Relaxed structures from a DFT study of interstitial Mg at the threading mixed (a+c) dislocation in GaN (P63mc)

They can include metastable forms and reference structures, such as a clean host or a free molecule. Learned potentials proposed many of the starting structures, and made any amorphous part.

The defect in the dipole's cell (Ga336MgN336, charge +2), relaxed in r2SCAN:
673
Lattice="19.2073 -19.3712 2.4399 18.9034 19.3712 -3.2153 0 0 10.3674" pbc="T T T"
N 21.709 9.218 -1.777
N 16.963 11.984 -1.844
N 23.337 12 -1.796
N 15.494 14.833 -1.781
N 20.172 11.984 -1.749
N 18.736 14.765 -1.642
N 21.925 14.764 -1.631
Ga 28.033 7.467 -1.525
Ga 13.694 10.099 -1.51
Ga 15.302 7.257 -1.366
Ga 26.447 10.173 -1.383
N 20.633 17.536 -1.42
N 17.456 17.569 -1.418
Ga 16.904 10.099 -1.256
Ga 15.362 12.923 -1.277
Ga 24.904 7.439 -1.212
Ga 23.298 10.165 -1.183
Ga 24.94 12.921 -1.19
Ga 26.602 4.743 -1.141
Ga 18.549 7.34 -1.135
Ga 21.753 7.391 -1.088
Ga 20.119 10.13 -1.142
Ga 18.587 12.892 -1.109
Ga 21.78 12.908 -1.085
Ga 17.188 15.698 -0.966
Ga 20.33 4.611 -0.916
Ga 23.498 4.659 -0.947
Ga 20.375 15.673 -0.924
Ga 28.574 2.158 -0.803
Ga 25.444 1.939 -0.704
Ga 19.102 18.456 -0.695
Ga 35.37 0.994 -0.608
Ga 32.213 1.272 -0.596
Ga 19.139 1.818 -0.628
Ga 22.294 1.871 -0.641
Ga 27.348 -0.778 -0.372
Ga 30.185 -0.295 -0.37
N 32.565 4.78 -0.406
Ga 24.209 -0.875 -0.335
N 7.082 4.638 -0.272
Ga 12.851 0.53 -0.126
Ga 34.169 3.793 -0.123
N 10.357 4.566 -0.101
Ga 26.224 -3.618 0.02
Ga 9.884 0.836 0.034
Ga 6.736 0.91 0.044
N 8.863 7.389 -0.048
Ga 3.576 0.921 0.059
N 10.526 10.194 0.13
N 29.536 4.82 0.24
N 12.121 7.309 0.238
N 31.399 -4.493 0.275
Ga 16.794 -3.802 0.309
Ga 5.446 3.694 0.27
Ga 8.655 3.656 0.339
Ga 28.014 -6.417 0.382
Ga 29.548 -3.826 0.425
N 13.724 4.392 0.413
N 27.971 7.484 0.415
Ga 7.208 6.462 0.465
N 13.729 10.152 0.455
Ga 11.93 3.56 0.566
N 15.332 7.264 0.604
N 26.4 10.192 0.561
N 12.203 -4.768 0.714
Ga 31.173 4.118 0.668
Ga 10.427 6.396 0.656
N 24.883 7.427 0.733
N 16.918 10.114 0.708
N 15.378 12.958 0.685
Ga 15.399 -6.585 0.822
N 26.583 4.703 0.8
N 18.564 7.326 0.827
N 20.112 10.135 0.814
N 23.273 10.173 0.766
N 18.572 12.915 0.849
N 24.891 12.952 0.758
N 10.642 -7.43 0.87
Ga 31.296 -6.446 0.859
N 17.129 4.494 0.928
Ga 29.597 6.63 0.861
N 21.754 7.378 0.865
Ga 12.082 9.177 0.896
N 21.747 12.931 0.868
N 20.359 4.579 1.043
N 23.515 4.628 1.003
Ga 13.676 6.267 1.032
Ga 28.014 9.289 1.045
N 17.136 15.722 0.991
N 20.324 15.705 1.031
N 33.483 -1.649 1.06
N 28.663 2.026 1.148
Ga 13.721 12.011 1.124
N 7.548 -7.38 1.225
Ga 13.846 -4.061 1.174
Ga 15.291 9.144 1.209
Ga 12.276 -6.579 1.322
N 9.224 -4.662 1.258
Ga 33.204 -3.533 1.348
N 35.374 1.028 1.345
N 32.257 1.325 1.336
N 16.012 1.629 1.35
N 19.169 1.775 1.331
N 22.332 1.835 1.316
N 25.497 1.883 1.251
Ga 26.493 6.551 1.299
Ga 24.875 9.26 1.332
N 19.045 18.494 1.257
Ga 28.175 3.857 1.392
Ga 16.959 6.383 1.41
Ga 18.517 9.189 1.414
Ga 16.948 11.965 1.375
Ga 23.342 11.996 1.438
Ga 15.478 14.779 1.45
Ga 10.691 -9.23 1.484
N 6.159 -4.603 1.492
N 30.28 -0.506 1.493
Ga 20.19 6.447 1.548
Ga 23.365 6.487 1.511
Ga 21.718 9.227 1.454
Ga 20.165 11.973 1.478
N 11.202 -1.985 1.559
N 24.241 -0.921 1.617
N 27.375 -0.853 1.581
Ga 15.601 3.499 1.585
Ga 18.719 14.738 1.583
Ga 21.91 14.747 1.6
N 8.058 -1.848 1.682
N 14.765 -1.371 1.699
N 17.905 -1.063 1.716
N 21.082 -0.967 1.654
Ga 18.808 3.644 1.741
Ga 25.124 3.746 1.667
Ga 9.163 -6.499 1.769
Ga 10.83 -3.823 1.841
N 4.897 -1.83 1.763
Ga 35.169 -0.842 1.784
N 12.834 0.564 1.803
Ga 21.99 3.7 1.761
N 34.14 3.865 1.807
Ga 17.445 17.534 1.806
Ga 20.612 17.513 1.808
N 23.041 -3.711 1.938
Ga 32.094 -0.561 1.927
N 19.879 -3.753 2.013
N 26.255 -3.675 1.978
N 3.598 0.944 2.013
N 6.759 0.94 1.998
N 9.899 0.881 1.985
Ga 23.964 0.958 2.031
Ga 27.16 1.052 1.959
N 23.073 -14.723 2.129
Ga 7.768 -3.706 2.129
Ga 17.669 0.823 2.099
Ga 20.803 0.909 2.07
Ga 30.405 1.63 2.077
Ga 33.875 2.015 2.132
N 19.904 -14.718 2.193
N 21.629 -6.487 2.186
N 24.826 -6.457 2.177
N 16.774 -3.887 2.245
Ga 14.655 0.569 2.247
N 5.471 3.72 2.228
N 21.633 -11.978 2.272
N 24.831 -11.968 2.26
N 23.275 -9.223 2.264
N 26.492 -9.199 2.334
N 28.065 -6.407 2.345
Ga 4.636 -3.689 2.256
N 29.535 -3.586 2.289
Ga 25.865 -1.786 2.348
Ga 29.029 -1.66 2.35
N 8.686 3.696 2.302
N 16.783 -14.66 2.38
N 18.475 -11.968 2.427
N 20.096 -9.247 2.356
N 18.477 -6.541 2.365
Ga 19.552 -1.888 2.432
Ga 22.709 -1.838 2.372
Ga 12.881 -1.409 2.403
Ga 9.708 -1.006 2.384
N 7.233 6.486 2.424
Ga 19.625 -18.446 2.537
Ga 16.392 -2.041 2.526
Ga 3.357 -0.921 2.497
Ga 6.525 -0.93 2.453
N 11.964 3.592 2.525
N 31.045 3.737 2.483
N 16.937 -9.258 2.609
N 10.462 6.422 2.621
Ga 21.482 -15.679 2.73
N 15.333 -11.937 2.737
Ga 21.492 -4.623 2.684
Ga 24.665 -4.582 2.664
Ga 11.567 1.69 2.718
Ga 8.388 1.813 2.73
Ga 2.058 1.852 2.742
Ga 5.219 1.851 2.718
Ga 18.346 -15.665 2.842
Ga 23.238 -7.37 2.846
N 15.341 -6.561 2.761
N 31.351 -6.335 2.795
Ga 27.893 -4.517 2.829
Ga 32.664 4.675 2.845
N 29.541 6.548 2.798
Ga 20.066 -12.913 2.941
Ga 23.224 -12.907 2.858
Ga 21.698 -10.151 2.939
Ga 24.873 -10.129 2.921
Ga 20.09 -7.409 2.946
Ga 26.436 -7.336 2.918
Ga 18.389 -4.686 2.851
N 12.114 9.184 2.867
N 13.786 -9.238 2.997
N 13.727 -3.779 2.993
Ga 7.102 4.609 2.95
N 13.734 6.285 3.009
N 27.967 9.253 2.985
Ga 18.553 -10.159 3.112
Ga 28.079 -10.13 3.057
Ga 10.36 4.518 3.111
N 13.724 12.044 3.089
Ga 16.939 -12.879 3.17
N 12.201 -11.89 3.18
Ga 16.968 -7.439 3.225
Ga 29.663 -7.305 3.196
N 26.441 6.5 3.242
Ga 8.848 7.367 3.168
N 15.315 9.153 3.178
N 12.214 -6.525 3.261
Ga 15.317 -4.721 3.319
N 33.127 -3.543 3.273
N 28.085 3.755 3.331
N 24.848 9.241 3.277
Ga 10.485 10.17 3.341
N 16.954 11.988 3.343
Ga 15.413 -10.139 3.434
N 10.634 -9.202 3.425
Ga 31.389 -4.464 3.439
N 16.981 6.368 3.374
Ga 12.078 7.273 3.447
N 18.525 9.19 3.375
N 21.708 9.218 3.407
N 20.169 11.985 3.435
N 23.336 12 3.388
N 15.467 14.832 3.419
N 15.537 3.511 3.522
Ga 29.679 4.765 3.484
N 20.178 6.425 3.504
N 23.332 6.456 3.46
N 18.727 14.765 3.544
Ga 13.829 -12.792 3.573
N 25.059 3.696 3.612
Ga 13.754 4.397 3.646
Ga 13.684 10.123 3.649
N 21.922 14.764 3.553
Ga 13.839 -7.441 3.658
N 9.102 -6.46 3.712
N 35.113 -0.814 3.727
N 18.766 3.615 3.698
N 21.941 3.657 3.714
Ga 28.034 7.464 3.658
N 10.734 -3.739 3.776
Ga 15.299 7.263 3.812
Ga 26.447 10.172 3.8
N 20.632 17.535 3.764
N 17.457 17.565 3.763
Ga 12.265 -10.097 3.852
N 32.083 -0.559 3.858
N 27.079 1.011 3.914
Ga 16.898 10.102 3.925
Ga 15.345 12.928 3.898
Ga 12.35 -4.725 3.961
N 17.62 0.782 4.048
N 20.749 0.859 4.022
N 23.899 0.904 3.985
N 30.308 1.405 3.999
Ga 26.604 4.737 4.041
Ga 18.547 7.341 4.047
Ga 24.904 7.437 3.971
Ga 20.117 10.131 4.04
Ga 23.298 10.164 4
Ga 24.939 12.92 3.994
Ga 10.708 -7.409 4.115
N 7.698 -3.657 4.075
N 33.855 2.098 4.08
Ga 17.081 4.541 4.14
Ga 21.752 7.392 4.095
Ga 18.581 12.893 4.071
Ga 21.779 12.908 4.099
N 4.577 -3.65 4.207
N 14.616 0.542 4.179
Ga 23.496 4.66 4.234
Ga 17.162 15.695 4.198
N 22.653 -1.892 4.325
N 25.806 -1.843 4.3
N 28.946 -1.706 4.303
Ga 33.474 -1.717 4.253
N 12.825 -1.333 4.338
N 9.646 -0.953 4.343
Ga 20.328 4.611 4.267
Ga 20.369 15.672 4.257
N 19.5 -1.943 4.385
N 6.462 -0.883 4.409
Ga 28.579 2.117 4.39
N 19.638 -18.42 4.491
Ga 7.575 -7.378 4.467
Ga 9.254 -4.688 4.502
N 16.388 -2.12 4.476
N 3.297 -0.881 4.45
Ga 22.289 1.872 4.541
Ga 25.436 1.941 4.466
Ga 19.099 18.453 4.485
N 21.443 -4.664 4.636
N 24.638 -4.615 4.623
Ga 35.354 0.985 4.569
Ga 32.219 1.288 4.576
Ga 15.986 1.702 4.573
Ga 19.135 1.819 4.555
N 21.496 -15.658 4.683
Ga 6.154 -4.619 4.728
Ga 30.298 -0.467 4.695
N 11.502 1.777 4.676
N 2.002 1.89 4.694
N 5.17 1.891 4.672
N 8.346 1.863 4.686
N 18.344 -15.639 4.79
N 23.235 -12.888 4.812
N 23.225 -7.384 4.801
N 18.313 -4.744 4.795
N 27.897 -4.542 4.775
Ga 11.149 -2.075 4.792
Ga 24.192 -0.878 4.842
Ga 27.295 -0.754 4.774
N 32.568 4.787 4.777
N 20.057 -12.898 4.89
N 21.687 -10.148 4.889
N 24.886 -10.119 4.878
N 20.048 -7.43 4.893
N 26.456 -7.338 4.882
Ga 8.028 -1.883 4.909
Ga 14.734 -1.291 4.936
Ga 17.878 -1.001 4.938
Ga 21.045 -0.926 4.88
N 7.081 4.639 4.912
N 28.109 -10.118 5.022
Ga 4.872 -1.853 4.991
N 16.908 -12.861 5.11
N 18.518 -10.161 5.056
Ga 12.851 0.529 5.058
Ga 34.174 3.801 5.06
N 10.355 4.564 5.082
N 8.862 7.388 5.135
N 16.9 -7.473 5.168
N 29.711 -7.297 5.163
Ga 19.857 -3.713 5.246
Ga 22.999 -3.674 5.166
Ga 26.188 -3.617 5.205
Ga 9.883 0.835 5.218
Ga 3.575 0.92 5.242
Ga 6.735 0.91 5.228
Ga 18.116 -17.496 5.256
N 15.201 -4.813 5.256
N 10.524 10.188 5.313
Ga 19.96 -14.749 5.429
Ga 23.111 -14.749 5.359
N 15.354 -10.164 5.375
Ga 21.623 -6.461 5.418
Ga 24.799 -6.427 5.401
N 31.295 -4.398 5.385
Ga 29.424 -3.478 5.381
N 29.536 4.83 5.421
N 12.119 7.301 5.421
N 13.753 -12.856 5.513
Ga 21.663 -11.987 5.505
Ga 24.84 -11.978 5.486
Ga 23.277 -9.214 5.494
Ga 16.792 -3.803 5.493
Ga 5.446 3.694 5.454
Ga 8.654 3.655 5.523
Ga 16.86 -14.701 5.621
Ga 20.12 -9.237 5.593
Ga 26.474 -9.194 5.557
N 13.765 -7.478 5.597
Ga 18.495 -6.512 5.606
Ga 28.019 -6.371 5.57
N 13.723 4.388 5.595
Ga 7.207 6.462 5.648
N 27.97 7.489 5.597
N 13.744 10.099 5.624
Ga 18.527 -11.983 5.666
Ga 11.928 3.557 5.749
N 26.399 10.194 5.744
N 12.202 -10.133 5.791
Ga 10.424 6.393 5.839
N 15.337 7.25 5.785
Ga 16.982 -9.267 5.851
Ga 31.278 -6.321 5.937
N 12.202 -4.769 5.898
Ga 31.175 4.135 5.853
N 24.881 7.431 5.916
N 16.916 10.114 5.892
N 23.272 10.175 5.949
N 15.368 12.962 5.878
N 24.89 12.953 5.942
Ga 15.395 -11.974 5.978
Ga 15.398 -6.586 6.006
N 26.578 4.712 5.981
Ga 29.598 6.638 6.044
N 18.563 7.326 6.01
N 21.751 7.382 6.048
N 20.111 10.138 5.997
N 18.572 12.918 6.032
N 10.642 -7.432 6.053
N 17.129 4.49 6.111
Ga 12.078 9.162 6.077
N 21.747 12.933 6.052
Ga 13.843 -9.265 6.24
N 33.477 -1.679 6.22
N 20.355 4.581 6.227
N 23.504 4.639 6.184
Ga 13.676 6.26 6.215
Ga 28.013 9.293 6.229
N 17.142 15.735 6.163
N 20.324 15.707 6.213
N 28.644 2.041 6.339
Ga 13.771 11.899 6.302
Ga 12.269 -11.923 6.423
N 7.548 -7.381 6.409
N 9.223 -4.663 6.442
Ga 13.845 -4.061 6.358
Ga 33.071 -3.577 6.406
N 25.458 1.92 6.423
Ga 15.305 9.116 6.394
N 19.047 18.496 6.439
Ga 12.276 -6.58 6.505
N 35.37 1.018 6.527
N 32.266 1.373 6.522
N 16.01 1.627 6.533
N 19.164 1.775 6.514
N 22.319 1.841 6.498
Ga 26.492 6.557 6.482
Ga 24.875 9.262 6.515
N 30.303 -0.497 6.63
Ga 28.179 3.877 6.565
Ga 16.962 6.376 6.594
Ga 18.519 9.189 6.597
Ga 21.716 9.229 6.638
Ga 16.957 11.963 6.56
Ga 23.341 11.998 6.622
Ga 15.52 14.797 6.624
Ga 10.69 -9.231 6.667
N 6.158 -4.604 6.676
N 11.201 -1.986 6.742
N 27.209 -0.725 6.709
Ga 20.189 6.448 6.731
Ga 23.361 6.494 6.695
Ga 20.166 11.974 6.661
N 21.067 -0.965 6.837
N 24.2 -0.908 6.797
Ga 15.601 3.497 6.769
Ga 18.725 14.739 6.765
Ga 21.91 14.748 6.783
N 4.896 -1.831 6.946
N 8.058 -1.848 6.865
N 14.762 -1.372 6.882
N 17.899 -1.063 6.9
Ga 35.156 -0.864 6.941
Ga 18.806 3.644 6.925
Ga 21.985 3.705 6.944
Ga 25.111 3.77 6.851
Ga 9.163 -6.5 6.952
Ga 10.83 -3.823 7.025
Ga 32.157 -0.486 7.01
N 12.833 0.563 6.987
N 34.145 3.874 6.995
Ga 17.455 17.54 6.994
Ga 20.614 17.514 6.992
N 23.029 -3.707 7.123
N 18.054 -17.454 7.207
N 19.875 -3.753 7.198
N 26.221 -3.641 7.167
N 3.598 0.943 7.196
N 6.759 0.939 7.181
N 9.898 0.881 7.169
Ga 23.946 0.97 7.213
Ga 27.099 1.14 7.153
Ga 30.392 1.617 7.227
N 23.073 -14.722 7.313
Ga 7.768 -3.707 7.313
N 29.341 -3.307 7.268
Ga 17.666 0.823 7.283
Ga 20.795 0.91 7.254
Ga 33.893 2.029 7.316
N 19.904 -14.717 7.378
N 24.833 -11.963 7.444
N 23.276 -9.22 7.448
N 21.629 -6.487 7.37
N 24.827 -6.448 7.36
N 16.772 -3.887 7.429
Ga 4.634 -3.69 7.439
Ga 28.799 -1.433 7.383
Ga 14.654 0.568 7.431
N 5.47 3.72 7.411
N 21.634 -11.977 7.455
N 20.097 -9.246 7.539
N 26.498 -9.184 7.519
N 18.477 -6.541 7.549
N 28.085 -6.354 7.539
Ga 25.806 -1.765 7.539
N 8.686 3.696 7.485
N 16.787 -14.652 7.563
N 18.477 -11.966 7.61
Ga 19.544 -1.888 7.616
Ga 22.687 -1.836 7.557
Ga 12.88 -1.41 7.587
Ga 9.708 -1.006 7.568
Ga 6.525 -0.931 7.637
N 7.232 6.485 7.608
Ga 19.621 -18.448 7.72
Ga 16.388 -2.041 7.71
Ga 3.356 -0.922 7.68
N 11.964 3.591 7.708
N 31.043 3.752 7.661
N 16.938 -9.257 7.792
Ga 24.66 -4.574 7.848
N 10.462 6.42 7.805
Ga 21.482 -15.679 7.913
N 15.335 -11.934 7.92
N 15.341 -6.56 7.944
N 31.391 -6.446 7.93
Ga 21.488 -4.623 7.868
Ga 11.566 1.69 7.902
Ga 8.388 1.812 7.914
Ga 2.057 1.851 7.925
Ga 5.219 1.85 7.901
Ga 18.345 -15.666 8.024
Ga 23.226 -12.904 8.041
Ga 23.241 -7.367 8.029
Ga 18.387 -4.687 8.035
Ga 27.938 -4.425 7.962
Ga 32.664 4.681 8.028
N 29.541 6.555 7.981
N 12.12 9.177 8.05
Ga 20.066 -12.912 8.125
Ga 21.7 -10.15 8.122
Ga 24.877 -10.121 8.102
Ga 20.09 -7.409 8.13
Ga 26.45 -7.31 8.09
Ga 7.101 4.608 8.134
Ga 28.076 -10.131 8.239
N 13.787 -9.237 8.18
N 13.726 -3.779 8.177
N 13.736 6.282 8.193
N 27.967 9.255 8.169
Ga 18.554 -10.158 8.295
Ga 10.36 4.517 8.295
N 13.742 12.014 8.272
Ga 16.942 -12.875 8.353
N 12.202 -11.886 8.363
Ga 16.968 -7.439 8.409
Ga 29.663 -7.316 8.365
N 12.214 -6.525 8.444
N 33.04 -3.544 8.398
Mg 30.833 -2.387 8.423
N 26.441 6.505 8.425
Ga 8.848 7.362 8.353
N 15.321 9.143 8.365
Ga 15.316 -4.721 8.503
N 28.085 3.774 8.506
N 24.847 9.242 8.461
Ga 10.485 10.151 8.527
Ga 15.413 -10.137 8.617
N 10.634 -9.2 8.608
N 16.984 6.365 8.559
N 23.333 6.456 8.645
Ga 12.08 7.268 8.633
N 18.528 9.188 8.557
N 15.538 3.51 8.707
Ga 29.685 4.774 8.667
N 20.18 6.424 8.688
Ga 13.83 -12.786 8.757
Ga 13.839 -7.44 8.841
N 25.062 3.698 8.799
Ga 13.756 4.395 8.831
N 9.102 -6.459 8.895
Ga 31.809 -4.895 8.857
N 35.122 -0.807 8.9
N 18.768 3.614 8.883
N 21.943 3.658 8.898
Ga 12.265 -10.093 9.036
N 10.734 -3.739 8.96
N 32.007 -0.67 8.991
Ga 12.35 -4.725 9.144
N 27.092 1.02 9.114
N 17.623 0.782 9.232
N 20.754 0.859 9.207
N 23.908 0.906 9.17
N 30.334 1.467 9.175
Ga 10.708 -7.408 9.298
N 7.698 -3.657 9.259
N 29.016 -1.579 9.347
N 33.847 2.069 9.262
Ga 17.084 4.539 9.326
N 4.577 -3.649 9.39
N 14.617 0.541 9.363
N 22.668 -1.888 9.512
N 25.84 -1.831 9.496
Ga 33.516 -1.635 9.501
N 12.826 -1.333 9.523
N 9.647 -0.953 9.527
N 19.506 -1.942 9.571
N 3.298 -0.88 9.633
N 6.463 -0.883 9.592
N 19.638 -18.422 9.675
Ga 7.574 -7.377 9.65
Ga 9.254 -4.688 9.686
N 16.391 -2.119 9.66
N 21.452 -4.662 9.821
N 24.664 -4.61 9.81
Ga 15.988 1.701 9.757
N 21.496 -15.658 9.866
Ga 6.154 -4.619 9.912
N 11.503 1.778 9.86
N 2.003 1.891 9.877
N 5.171 1.891 9.856
N 8.347 1.863 9.87
N 18.344 -15.641 9.973
N 23.234 -12.889 9.995
N 23.228 -7.381 9.984
N 18.318 -4.743 9.979
N 27.971 -4.541 9.959
Ga 11.149 -2.074 9.976
N 20.057 -12.899 10.074
N 21.688 -10.147 10.073
N 24.885 -10.121 10.06
N 20.05 -7.428 10.077
N 26.454 -7.343 10.056
Ga 8.028 -1.883 10.092
Ga 14.736 -1.291 10.121
Ga 17.882 -1.002 10.123
Ga 21.053 -0.926 10.065
N 18.519 -10.159 10.24
N 28.108 -10.123 10.205
Ga 4.872 -1.853 10.175
N 16.91 -12.857 10.294
N 29.724 -7.311 10.341
Ga 23.013 -3.673 10.349
Ga 18.114 -17.501 10.434
N 16.902 -7.471 10.352
N 15.203 -4.813 10.44
Ga 19.863 -3.712 10.43
Ga 23.11 -14.749 10.542
Ga 19.96 -14.75 10.612
N 15.355 -10.162 10.559
Ga 21.625 -6.46 10.602
Ga 24.801 -6.427 10.587
N 13.754 -12.851 10.697
Ga 21.663 -11.987 10.688
Ga 24.839 -11.98 10.669
Ga 23.277 -9.213 10.678
Ga 26.471 -9.202 10.74
Ga 16.865 -14.696 10.805
Ga 18.528 -11.981 10.85
Ga 20.121 -9.236 10.776
N 13.766 -7.476 10.781
Ga 18.496 -6.511 10.79
N 12.202 -10.13 10.975
Ga 16.984 -9.266 11.034
Ga 15.396 -11.971 11.162
Ga 13.844 -9.263 11.424
Ga 12.271 -11.92 11.607
N 18.058 -17.452 12.387
